Relaxed surfaces of TaCoNi2 (Amm2)

Miller indices refer to the conventional cell with roughly a = 4.1 Å, b = 5.2 Å, c = 8.8 Å. A slab's termination, or an adsorbate's site, needn't be the most stable one. Unless it was free, the lattice is the bulk crystal's, which may come from another functional.

A (100) slab (8 Co, 16 Ni and 8 Ta atoms), relaxed in r2SCAN with the first 16 atoms held:
32
Lattice="5.1181 0 0 -2.4986 4.4668 0 0 0 29.4409" pbc="T T F"
Ni 1.3 0.808 11.605
Ni 3.766 0.793 11.605
Ni 2.549 2.938 11.605
Ta -0.025 3.016 11.605
Ta 5.115 0.002 13.682
Co 2.544 0.082 13.682
Ni 1.322 2.226 13.682
Co 3.79 2.206 13.682
Ni 1.3 0.808 15.759
Ni 3.766 0.793 15.759
Ni 2.549 2.938 15.759
Ta -0.025 3.016 15.759
Ta 5.115 0.002 17.836
Co 2.544 0.082 17.836
Ni 1.322 2.226 17.836
Co 3.79 2.206 17.836
Ni 1.224 0.774 7.454
Ni 3.815 0.764 7.468
Ni 2.542 3.02 7.454
Ta -0.035 3.022 7.636
Ta 5.104 0.009 9.475
Co 2.54 0.072 9.537
Ni 1.333 2.22 9.542
Co 3.796 2.215 9.537
Ni 1.291 0.807 19.921
Ni 3.768 0.792 19.915
Ni 2.545 2.946 19.921
Ta -0.023 3.015 19.924
Ta 5.103 0.009 21.926
Co 2.535 0.015 21.996
Co 3.844 2.248 21.996
Ni 1.273 2.255 21.98

A (011) slab (12 Co, 24 Ni and 12 Ta atoms), relaxed in r2SCAN with the first 16 atoms held:
48
Lattice="5.1181 0 0 0 8.3091 0 0 0 26.902" pbc="T T F"
Ni 1.32 2.077 11.917
Ni 3.972 2.077 11.932
Ni 1.32 6.232 11.917
Ni 3.972 6.232 11.932
Co 0.075 0 12.643
Co 0.075 4.155 12.643
Ta 2.623 0 12.723
Ta 2.623 4.155 12.723
Ta 0.146 2.077 14.175
Ta 0.146 6.232 14.175
Ni 2.69 2.077 14.253
Ni 2.69 6.232 14.253
Co 1.449 0 14.985
Ni 3.917 0 14.965
Co 1.449 4.155 14.985
Ni 3.917 4.155 14.965
Ni 1.325 2.077 7.498
Ni 3.81 2.077 7.457
Ni 1.325 6.232 7.498
Ni 3.81 6.232 7.457
Co 2.557 0 8.066
Co 2.557 4.155 8.066
Ta 5.093 0 8.329
Ta 5.093 4.155 8.329
Ta 2.648 2.077 9.632
Ta 2.648 6.232 9.632
Ni 0.078 2.077 9.837
Ni 0.078 6.232 9.837
Ni 1.307 0 10.49
Co 3.941 0 10.503
Ni 1.307 4.155 10.49
Co 3.941 4.155 10.503
Ni 1.464 2.077 16.388
Ni 3.941 2.077 16.388
Ni 1.464 6.232 16.388
Ni 3.941 6.232 16.388
Co 2.694 0 17.088
Co 2.694 4.155 17.088
Ta 0.132 0 17.268
Ta 0.132 4.155 17.268
Ta 2.676 2.077 18.604
Ta 2.676 6.232 18.604
Ni 0.106 2.077 18.799
Ni 0.106 6.232 18.799
Ni 1.398 0 19.395
Co 4.022 0 19.434
Ni 1.398 4.155 19.395
Co 4.022 4.155 19.434

A (001) slab (12 Co, 24 Ni and 12 Ta atoms), relaxed in r2SCAN with the first 16 atoms held:
48
Lattice="5.1783 0 0 0 8.3091 0 0 0 26.704" pbc="T T F"
Co 1.358 0 11.865
Co 3.821 0 11.865
Co 1.358 4.155 11.865
Co 3.821 4.155 11.865
Ta 0 2.077 12.579
Ni 2.589 2.077 12.559
Ta 0 6.232 12.579
Ni 2.589 6.232 12.559
Ni 0 0 14.14
Ta 2.589 0 14.123
Ni 0 4.155 14.14
Ta 2.589 4.155 14.123
Ni 1.235 2.077 14.839
Ni 3.944 2.077 14.839
Ni 1.235 6.232 14.839
Ni 3.944 6.232 14.839
Co 1.246 0 7.408
Co 3.933 0 7.408
Co 1.246 4.155 7.408
Co 3.933 4.155 7.408
Ni 0 2.077 8.066
Ni 0 6.232 8.066
Ta 2.589 2.077 8.24
Ta 2.589 6.232 8.24
Ta 0 0 9.613
Ta 0 4.155 9.613
Ni 2.589 0 9.755
Ni 2.589 4.155 9.755
Ni 1.347 2.077 10.42
Ni 3.831 2.077 10.42
Ni 1.347 6.232 10.42
Ni 3.831 6.232 10.42
Co 1.243 0 16.281
Co 3.935 0 16.281
Co 1.243 4.155 16.281
Co 3.935 4.155 16.281
Ni 0 2.077 16.926
Ni 0 6.232 16.926
Ta 2.589 2.077 17.11
Ta 2.589 6.232 17.11
Ta 0 0 18.433
Ta 0 4.155 18.433
Ni 2.589 0 18.62
Ni 2.589 4.155 18.62
Ni 1.312 2.077 19.255
Ni 3.866 2.077 19.255
Ni 1.312 6.232 19.255
Ni 3.866 6.232 19.255

A (122) slab (12 Co, 24 Ni and 12 Ta atoms, net moment 0.8 μB), relaxed in r2SCAN with the first 16 atoms held:
48
Lattice="5.1181 0 0 2.4986 9.4336 0 0 0 25.1709" pbc="T T F"
Co 2.574 7.357 11.384
Ni 1.298 2.598 11.463
Co 3.947 2.589 11.48
Ta 5.121 7.319 11.455
Ni 1.32 0.097 11.728
Ni 3.972 0.09 11.741
Ta 2.644 4.802 11.751
Ni 5.189 4.765 11.819
Ta 2.623 1.545 13.422
Co 5.193 1.583 13.352
Co 3.947 6.248 13.447
Ni 6.416 6.258 13.43
Ni 3.972 3.749 13.709
Ni 1.32 3.756 13.696
Ta 2.644 8.461 13.718
Ni 5.189 8.424 13.787
Co 2.56 0.053 7.496
Co 1.429 4.679 7.525
Ni 3.887 4.768 7.555
Ta 7.566 9.367 7.615
Ni 3.83 2.229 7.747
Ni 1.302 2.173 7.794
Ta 5.179 6.976 7.84
Ni 2.593 6.848 7.946
Ta 5.13 3.633 9.443
Co 2.567 3.742 9.393
Co 6.444 8.343 9.496
Ni 3.808 8.366 9.498
Ta 2.647 1.19 9.714
Ni 3.841 5.875 9.77
Ni 6.447 5.873 9.803
Ni 5.187 1.056 9.856
Co 5.198 5.272 15.324
Co 1.445 0.468 15.403
Ni 3.928 0.477 15.378
Ta 2.626 5.17 15.448
Ta 5.236 2.689 15.749
Ni 3.958 7.417 15.676
Ni 6.436 7.425 15.671
Ni 2.669 2.637 15.753
Co 5.192 8.893 17.241
Ta 2.619 8.91 17.299
Ni 3.902 4.129 17.387
Co 1.44 4.115 17.453
Ta 5.222 6.268 17.535
Ni 1.438 1.588 17.627
Ni 3.92 1.605 17.616
Ni 2.665 6.34 17.625
